Relaxed surfaces of Pd5Al4Sn2 (P-3m1)

Miller indices refer to the conventional cell with roughly a = 4.3 Å, c = 10.7 Å. A slab's termination, or an adsorbate's site, needn't be the most stable one. Unless it was free, the lattice is the bulk crystal's, which may come from another functional.

A (0001) slab (4 Al, 5 Pd and 2 Sn atoms), relaxed in RPBE:
11
Lattice="4.4165 0 0 -2.2082 3.8248 0 0 0 23.7694" pbc="T T F"
Sn 0 2.55 7.121
Pd 2.208 1.275 8.456
Al 0 0 9.118
Pd 0 2.55 10.163
Al 2.208 1.275 10.988
Pd 0 0 11.885
Al 0 2.55 12.782
Pd 2.208 1.275 13.606
Al 0 0 14.651
Pd 0 2.55 15.313
Sn 2.208 1.275 16.648

A (0001) slab with CO added as an adsorbate (12 Al, 1 C, 1 O, 15 Pd and 6 Sn atoms), relaxed in RPBE with the first 18 atoms held:
35
Lattice="0 7.6495 0 -6.6247 3.8248 0 0 0 23.7694" pbc="T T F"
Sn -4.416 2.55 5.871
Sn 0 2.55 5.871
Sn -2.208 6.375 5.871
Pd -2.208 1.275 7.206
Pd -4.416 5.1 7.206
Pd 0 5.1 7.206
Al 0 0 7.868
Al -2.208 3.825 7.868
Al -4.416 7.65 7.868
Pd -4.416 2.55 8.913
Pd 0 2.55 8.913
Pd -2.208 6.375 8.913
Al -2.208 1.275 9.738
Al -4.416 5.1 9.738
Al 0 5.1 9.738
Pd 0 0 10.635
Pd -2.208 3.825 10.635
Pd -4.416 7.65 10.635
Al -4.416 2.55 11.534
Al 0 2.55 11.534
Al -2.208 6.375 11.534
Pd -2.209 1.275 12.355
Pd -4.416 5.1 12.355
Pd 0 5.099 12.355
Al 0 0 13.404
Al -2.208 3.825 13.404
Al -4.416 7.65 13.404
Pd 0 2.549 14.054
Pd -4.417 2.55 14.054
Pd -2.208 6.375 14.054
Sn -2.208 1.275 15.387
Sn -4.417 5.099 15.387
Sn 0 5.1 15.387
C 0 0 19.629
O 0 0 20.768

A (0001) slab with CO added as an adsorbate (12 Al, 1 C, 1 O, 15 Pd and 6 Sn atoms), relaxed in RPBE with the first 18 atoms held:
35
Lattice="0 7.6495 0 -6.6247 3.8248 0 0 0 23.7694" pbc="T T F"
Sn -4.416 2.55 5.871
Sn 0 2.55 5.871
Sn -2.208 6.375 5.871
Pd -2.208 1.275 7.206
Pd -4.416 5.1 7.206
Pd 0 5.1 7.206
Al 0 0 7.868
Al -2.208 3.825 7.868
Al -4.416 7.65 7.868
Pd -4.416 2.55 8.913
Pd 0 2.55 8.913
Pd -2.208 6.375 8.913
Al -2.208 1.275 9.738
Al -4.416 5.1 9.738
Al 0 5.1 9.738
Pd 0 0 10.635
Pd -2.208 3.825 10.635
Pd -4.416 7.65 10.635
Al -4.416 2.55 11.487
Al -2.208 6.375 11.487
Al 0 2.55 11.592
Pd -2.153 1.307 12.422
Pd 0 5.037 12.422
Pd -4.471 5.132 12.422
Al 0 0.048 13.345
Al -2.167 3.802 13.345
Al -4.457 7.626 13.345
Pd -4.416 2.551 13.988
Pd -2.208 6.375 13.989
Pd 0 2.55 14.399
Sn -4.139 4.941 15.43
Sn 0.001 5.42 15.43
Sn -2.485 8.765 15.429
C -6.623 6.375 16.372
O -6.623 6.375 17.536
